Relaxed structures: F-43m GaSb(110) on I-42d AgGaS2(101)

4 cells of GaSb(110) on 3 of AgGaS2(101), with [1-1-1] along [1-3-1]; the film is strained by −0.4% and −3.4% in the plane and +1.6% along its normal. The learned potential PET-MAD placed the film on the substrate, for up to three pairs of terminations. DFT then relaxed up to 6 Å on each side of the interface, with the rest of the substrate held and the rest of the film rigid, and the same atoms of each slab alone.

The interface (30 Ag, 74 Ga, 60 S and 44 Sb atoms), relaxed in r2SCAN+rVV10:
208
Lattice="8.6019 5.9002 0 -8.6019 5.9002 0 0 0 61.44" pbc="T T F"
S -1.351 3.413 6.765
S 4.384 3.413 6.765
S 1.516 9.313 6.765
S 1.589 1.16 7.561
S -1.278 7.06 7.561
S 4.456 7.06 7.561
Ga -6.075 5.062 7.776
Ga -0.341 5.062 7.776
Ga 5.394 5.062 7.776
Ga -2.862 2.864 8.331
Ga 2.873 2.864 8.331
Ga 0.006 8.764 8.331
S -4.18 4.713 8.891
S 1.555 4.713 8.891
S -1.312 10.613 8.891
Ag 0.126 0.816 9.6
Ag -2.741 6.716 9.6
Ag 2.994 6.716 9.6
S -1.677 2.475 10.27
S -4.544 8.375 10.27
S 1.191 8.375 10.27
Ag -5.741 4.291 10.863
Ag -0.007 4.291 10.863
Ag 5.728 4.291 10.863
S -7.168 6.229 11.717
S -1.434 6.229 11.717
S 4.301 6.229 11.717
Ga -2.867 2.046 12.154
Ga 2.867 2.046 12.154
Ga 0 7.947 12.154
S -4.084 3.87 12.781
S 1.651 3.87 12.781
S -1.216 9.77 12.781
Ga -2.867 5.693 13.407
Ga 2.867 5.693 13.407
Ga 0 11.593 13.407
S -1.434 1.511 13.844
S -4.301 7.411 13.844
S 1.434 7.411 13.844
Ag 0 3.44 14.66
Ag -2.867 9.34 14.66
Ag 2.867 9.34 14.66
S -7.386 5.263 15.287
S -1.651 5.263 15.287
S 4.084 5.263 15.287
Ag -5.735 7.087 15.913
Ag 0 7.087 15.913
Ag 5.735 7.087 15.913
S -4.301 3.115 16.729
S 1.434 3.115 16.729
S -1.434 9.015 16.729
Ga -2.867 4.833 17.166
Ga 2.867 4.833 17.166
Ga 0 10.733 17.166
S -4.084 6.657 17.793
S 1.651 6.657 17.793
S 7.386 6.657 17.793
Ga 0 2.58 18.419
Ga -2.867 8.48 18.419
Ga 2.867 8.48 18.419
S -1.434 4.298 18.856
S 4.301 4.298 18.856
S 1.434 10.198 18.856
Ag -5.735 6.227 19.672
Ag 0 6.227 19.672
Ag 5.735 6.227 19.672
S 1.216 2.15 20.299
S -1.651 8.05 20.299
S 4.084 8.05 20.299
Ag -2.867 3.973 20.925
Ag 2.867 3.973 20.925
Ag 0 9.873 20.925
S -4.301 5.902 21.741
S 1.434 5.902 21.741
S 7.168 5.902 21.741
Ga 0 1.72 22.178
Ga -2.867 7.62 22.178
Ga 2.867 7.62 22.178
S -1.217 3.543 22.805
S 4.518 3.543 22.805
S 1.651 9.443 22.805
Ga -5.735 5.367 23.431
Ga 0 5.367 23.431
Ga 5.735 5.367 23.431
S 1.434 1.184 23.868
S -1.434 7.085 23.868
S 4.301 7.085 23.868
Ag -2.867 3.113 24.684
Ag 2.867 3.113 24.684
Ag 0 9.014 24.684
S -4.518 4.937 25.31
S 1.216 4.937 25.31
S 6.951 4.937 25.31
Ag 2.801 6.806 25.885
Ag 0.136 0.783 26.042
Ag -2.863 6.765 25.954
S -1.404 2.707 26.743
S 1.423 8.72 26.741
S -4.35 8.655 26.779
Ga 0.041 4.416 27.194
Ga -5.731 4.51 27.193
Ga 5.729 4.457 27.154
S 4.485 6.297 27.706
S -1.16 6.286 27.766
S -6.931 6.274 28.067
Ga -2.895 2.195 28.411
Ga -0.051 8.176 28.419
Ga 2.986 2.18 28.612
S -4.196 4.016 28.783
S -1.393 9.966 28.816
S 1.396 3.836 28.965
Ag 2.942 5.789 29.564
Ag -2.551 5.72 29.792
Ag -8.412 5.809 30.119
S 1.299 7.719 30.183
S -4.003 7.838 30.231
S -1.979 1.703 30.413
Ag 2.568 9.752 30.532
Ag -0.556 3.744 30.578
Ag 5.197 4.357 30.64
Sb -1.292 5.633 32.347
Sb 3.217 5.58 32.321
Ga -3.598 7.003 32.444
Ga 0.945 6.966 32.399
Sb 7.372 5.137 32.47
Ga 5.464 6.96 32.469
Sb -5.62 5.423 32.564
Ga 0.788 0.804 32.947
Sb -3.278 2.635 34.599
Sb 0.929 2.782 34.622
Ga 3.185 4.187 34.568
Ga -1.256 4.26 34.613
Sb -3.35 8.503 34.622
Sb 1.008 8.405 34.65
Ga -5.49 4.03 34.753
Ga -1.117 9.882 34.807
Ga 0.965 1.215 36.8
Sb 3.14 5.553 36.829
Ga -3.364 7.064 36.839
Ga 5.279 7.077 36.811
Sb -5.507 5.572 36.863
Sb -1.201 5.595 36.863
Sb 7.431 5.583 36.864
Ga 0.984 7.018 36.869
Sb -3.332 2.619 39.033
Sb 0.969 2.619 39.033
Ga -5.482 4.112 39.033
Ga -1.181 4.112 39.033
Ga 3.12 4.112 39.033
Sb -3.332 8.519 39.033
Sb 0.969 8.519 39.033
Ga -1.181 10.013 39.033
Ga 0.969 1.162 41.227
Sb -5.482 5.569 41.227
Sb -1.181 5.569 41.227
Sb 3.12 5.569 41.227
Sb 7.421 5.569 41.227
Ga -3.332 7.063 41.227
Ga 0.969 7.063 41.227
Ga 5.27 7.063 41.227
Sb -3.332 2.619 43.422
Sb 0.969 2.619 43.422
Ga -5.482 4.112 43.422
Ga -1.181 4.112 43.422
Ga 3.12 4.112 43.422
Sb -3.332 8.519 43.422
Sb 0.969 8.519 43.422
Ga -1.181 10.013 43.422
Ga 0.969 1.162 45.616
Sb -5.482 5.569 45.616
Sb -1.181 5.569 45.616
Sb 3.12 5.569 45.616
Sb 7.421 5.569 45.616
Ga -3.332 7.063 45.616
Ga 0.969 7.063 45.616
Ga 5.27 7.063 45.616
Sb -3.332 2.619 47.81
Sb 0.969 2.619 47.81
Ga -5.482 4.112 47.81
Ga -1.181 4.112 47.81
Ga 3.12 4.112 47.81
Sb -3.332 8.519 47.81
Sb 0.969 8.519 47.81
Ga -1.181 10.013 47.81
Ga 0.971 1.145 49.982
Sb -5.481 5.543 50.028
Sb -1.179 5.543 50.028
Sb 3.122 5.543 50.028
Sb 7.422 5.543 50.028
Ga -3.33 7.045 49.982
Ga 0.971 7.045 49.982
Ga 5.272 7.045 49.982
Sb -3.331 2.626 52.153
Sb 0.97 2.626 52.153
Sb -3.331 8.526 52.153
Sb 0.97 8.526 52.153
Ga -5.48 4.142 52.301
Ga -1.179 4.142 52.301
Ga 3.122 4.142 52.301
Ga -1.179 10.042 52.301
Ga 0.957 0.697 53.904
Ga -3.344 6.597 53.904
Ga 0.957 6.597 53.904
Ga 5.258 6.597 53.904
Sb -5.492 5.332 54.69
Sb -1.191 5.332 54.69
Sb 3.11 5.332 54.69
Sb 7.411 5.332 54.69

The strained slab of F-43m GaSb(110) alone (44 Ga and 44 Sb atoms), relaxed in r2SCAN+rVV10:
88
Lattice="8.6019 5.9002 0 -8.6019 5.9002 0 0 0 35.84" pbc="T T F"
Sb -5.482 5.296 6.649
Sb -1.181 5.297 6.649
Sb 3.121 5.298 6.65
Sb 7.422 5.296 6.649
Ga 0.97 0.671 7.428
Ga -3.332 6.571 7.428
Ga 0.97 6.571 7.428
Ga 5.272 6.571 7.428
Ga -5.48 4.117 9.045
Ga -1.179 4.116 9.045
Ga 3.122 4.116 9.045
Ga -1.179 10.017 9.045
Sb -3.329 2.598 9.186
Sb 0.972 2.598 9.186
Sb -3.329 8.498 9.186
Sb 0.972 8.498 9.186
Sb -5.479 5.515 11.308
Sb -1.178 5.515 11.308
Sb 3.123 5.515 11.308
Sb 7.424 5.514 11.308
Ga 0.972 1.115 11.366
Ga -3.329 7.015 11.366
Ga 0.972 7.015 11.366
Ga 5.273 7.015 11.366
Sb -3.329 2.588 13.531
Sb 0.972 2.588 13.531
Ga -5.479 4.082 13.531
Ga -1.178 4.082 13.531
Ga 3.123 4.082 13.531
Sb -3.329 8.489 13.531
Sb 0.972 8.489 13.531
Ga -1.178 9.982 13.531
Ga 0.972 1.132 15.725
Sb -5.479 5.538 15.725
Sb -1.178 5.538 15.725
Sb 3.123 5.538 15.725
Sb 7.424 5.538 15.725
Ga -3.329 7.032 15.725
Ga 0.972 7.032 15.725
Ga 5.273 7.032 15.725
Sb -3.329 2.588 17.92
Sb 0.972 2.588 17.92
Ga -5.479 4.082 17.92
Ga -1.178 4.082 17.92
Ga 3.123 4.082 17.92
Sb -3.329 8.489 17.92
Sb 0.972 8.489 17.92
Ga -1.178 9.982 17.92
Ga 0.972 1.132 20.114
Sb -5.479 5.538 20.114
Sb -1.178 5.538 20.114
Sb 3.123 5.538 20.114
Sb 7.424 5.538 20.114
Ga -3.329 7.032 20.114
Ga 0.972 7.032 20.114
Ga 5.273 7.032 20.114
Sb -3.329 2.588 22.309
Sb 0.972 2.588 22.309
Ga -5.479 4.082 22.309
Ga -1.178 4.082 22.309
Ga 3.123 4.082 22.309
Sb -3.329 8.489 22.309
Sb 0.972 8.489 22.309
Ga -1.178 9.982 22.309
Ga 0.974 1.115 24.48
Sb -5.478 5.512 24.526
Sb -1.176 5.512 24.526
Sb 3.125 5.512 24.526
Sb 7.425 5.512 24.526
Ga -3.327 7.015 24.48
Ga 0.974 7.015 24.48
Ga 5.275 7.015 24.48
Sb -3.327 2.595 26.651
Sb 0.973 2.595 26.651
Sb -3.327 8.495 26.651
Sb 0.973 8.495 26.651
Ga -5.477 4.112 26.799
Ga -1.176 4.112 26.799
Ga 3.125 4.112 26.799
Ga -1.176 10.012 26.799
Ga 0.96 0.667 28.402
Ga -3.341 6.567 28.402
Ga 0.96 6.567 28.402
Ga 5.261 6.567 28.402
Sb -5.489 5.301 29.188
Sb -1.188 5.301 29.188
Sb 3.113 5.301 29.188
Sb 7.414 5.301 29.188

The interface (30 Ag, 74 Ga, 60 S and 44 Sb atoms), relaxed in r2SCAN+rVV10:
208
Lattice="8.6019 5.9002 0 -8.6019 5.9002 0 0 0 61.44" pbc="T T F"
S -4.865 5.686 6.766
S 0.87 5.686 6.766
S 6.604 5.686 6.766
Ag -3.048 4.28 7.227
Ag 2.686 4.28 7.227
Ag -0.181 10.181 7.227
Ag -0.281 1.109 8.011
Ag -3.148 7.009 8.011
Ag 2.586 7.009 8.011
S -1.318 3.369 8.541
S 4.417 3.369 8.541
S 1.549 9.27 8.541
Ga -5.654 5.209 8.804
Ga 0.08 5.209 8.804
Ga 5.815 5.209 8.804
S -6.923 6.991 9.531
S -1.188 6.991 9.531
S 4.547 6.991 9.531
Ga -2.871 2.936 10.184
Ga 2.863 2.936 10.184
Ga -0.004 8.836 10.184
S -4.309 4.65 10.601
S 1.426 4.65 10.601
S -1.441 10.55 10.601
Ag 0.019 0.664 11.406
Ag -2.848 6.564 11.406
Ag 2.886 6.564 11.406
S -1.651 2.476 12.048
S -4.518 8.376 12.048
S 1.216 8.376 12.048
Ag -5.735 4.3 12.675
Ag 0 4.3 12.675
Ag 5.735 4.3 12.675
S -7.168 6.229 13.491
S -1.434 6.229 13.491
S 4.301 6.229 13.491
Ga -2.867 2.046 13.928
Ga 2.867 2.046 13.928
Ga 0 7.947 13.928
S -4.084 3.87 14.554
S 1.651 3.87 14.554
S -1.216 9.77 14.554
Ga -2.867 5.693 15.181
Ga 2.867 5.693 15.181
Ga 0 11.593 15.181
S -1.434 1.511 15.617
S -4.301 7.411 15.617
S 1.434 7.411 15.617
Ag 0 3.44 16.434
Ag -2.867 9.34 16.434
Ag 2.867 9.34 16.434
S -7.386 5.263 17.06
S -1.651 5.263 17.06
S 4.084 5.263 17.06
Ag -5.735 7.087 17.687
Ag 0 7.087 17.687
Ag 5.735 7.087 17.687
S -4.301 3.115 18.503
S 1.434 3.115 18.503
S -1.434 9.015 18.503
Ga -2.867 4.833 18.94
Ga 2.867 4.833 18.94
Ga 0 10.733 18.94
S -4.084 6.657 19.566
S 1.651 6.657 19.566
S 7.386 6.657 19.566
Ga 0 2.58 20.193
Ga -2.867 8.48 20.193
Ga 2.867 8.48 20.193
S -1.434 4.298 20.629
S 4.301 4.298 20.629
S 1.434 10.198 20.629
Ag -5.735 6.227 21.446
Ag 0 6.227 21.446
Ag 5.735 6.227 21.446
S 1.216 2.15 22.072
S -1.651 8.05 22.072
S 4.084 8.05 22.072
Ag -2.867 3.973 22.699
Ag 2.867 3.973 22.699
Ag 0 9.873 22.699
S -4.301 5.902 23.515
S 1.434 5.902 23.515
S 7.168 5.902 23.515
Ga 0 1.72 23.952
Ga -2.867 7.62 23.952
Ga 2.867 7.62 23.952
S -1.217 3.543 24.578
S 4.518 3.543 24.578
S 1.651 9.443 24.578
Ga -5.735 5.367 25.205
Ga 0 5.367 25.205
Ga 5.735 5.367 25.205
S 1.43 1.189 25.64
S 4.34 7.137 25.613
S -1.472 7.036 25.671
Ag -0.054 8.964 26.373
Ag 2.842 3.133 26.47
Ag -2.557 2.969 26.684
S -4.461 4.79 27.02
S 7.058 5.018 27.021
S 1.135 4.886 27.143
Ag 2.554 6.931 27.45
Ag -0.224 1.158 27.663
Ag -2.833 6.582 27.805
S -4.07 8.757 28.332
S 1.304 8.869 28.52
Ga 5.722 4.736 28.84
Ga -5.803 4.709 28.854
S -1.471 2.886 29.003
Ga 0.095 4.564 29.169
S 4.373 6.492 29.173
S -6.809 6.668 29.25
S -1.224 6.329 29.785
Ga 3.264 2.305 30.116
Ga -0.008 8.361 30.278
Ga -3.325 2.327 30.355
S 1.892 4.158 30.636
S -4.622 4.226 30.711
S -1.695 9.899 30.696
Sb 0.543 1.176 32.178
Ga -1.656 6.058 32.301
Sb -3.99 7.313 32.327
Ga 2.633 5.586 32.378
Ga 7.19 5.448 32.564
Ga -5.915 5.565 32.615
Sb 4.974 6.872 32.559
Sb 0.65 7.308 32.575
Sb -1.592 4.169 34.359
Ga 0.498 2.466 34.474
Ga -3.677 2.582 34.645
Sb 2.571 4.132 34.611
Ga -3.851 8.597 34.636
Sb -5.824 4.077 34.741
Sb -1.61 9.948 34.736
Ga 0.595 8.583 34.851
Ga -1.632 5.505 36.713
Sb 0.531 1.214 36.806
Ga 2.71 5.567 36.815
Sb -3.749 7.077 36.797
Sb 4.869 7.062 36.845
Ga -5.908 5.625 36.86
Ga 7.017 5.588 36.855
Sb 0.532 6.991 36.89
Ga -3.759 2.623 39.013
Ga 0.542 2.623 39.013
Sb -5.91 4.117 39.013
Sb -1.609 4.117 39.013
Sb 2.692 4.117 39.013
Ga -3.759 8.524 39.013
Ga 0.542 8.524 39.013
Sb -1.609 10.017 39.013
Sb 0.542 1.167 41.207
Ga -5.909 5.574 41.207
Ga -1.609 5.574 41.207
Ga 2.693 5.574 41.207
Ga 6.994 5.574 41.207
Sb -3.759 7.067 41.207
Sb 0.542 7.067 41.207
Sb 4.843 7.067 41.207
Ga -3.759 2.623 43.402
Ga 0.542 2.623 43.402
Sb -5.91 4.117 43.402
Sb -1.609 4.117 43.402
Sb 2.692 4.117 43.402
Ga -3.759 8.524 43.402
Ga 0.542 8.524 43.402
Sb -1.609 10.017 43.402
Sb 0.542 1.167 45.596
Ga -5.909 5.574 45.596
Ga -1.609 5.574 45.596
Ga 2.693 5.574 45.596
Ga 6.994 5.574 45.596
Sb -3.759 7.067 45.596
Sb 0.542 7.067 45.596
Sb 4.843 7.067 45.596
Ga -3.759 2.623 47.791
Ga 0.542 2.623 47.791
Sb -5.91 4.117 47.791
Sb -1.609 4.117 47.791
Sb 2.692 4.117 47.791
Ga -3.759 8.524 47.791
Ga 0.542 8.524 47.791
Sb -1.609 10.017 47.791
Sb 0.544 1.193 50.008
Ga -5.908 5.591 49.962
Ga -1.607 5.591 49.962
Ga 2.694 5.591 49.962
Ga 6.995 5.591 49.962
Sb -3.757 7.093 50.008
Sb 0.544 7.093 50.008
Sb 4.845 7.093 50.008
Sb -5.908 4.11 52.133
Sb -1.607 4.11 52.133
Sb 2.694 4.11 52.133
Sb -1.607 10.011 52.133
Ga -3.757 2.594 52.282
Ga 0.544 2.594 52.282
Ga -3.756 8.494 52.282
Ga 0.544 8.494 52.282
Ga -5.922 6.039 53.884
Ga -1.621 6.039 53.884
Ga 2.68 6.039 53.884
Ga 6.981 6.039 53.884
Sb 0.532 1.404 54.67
Sb -3.769 7.304 54.67
Sb 0.532 7.304 54.67
Sb 4.833 7.304 54.67
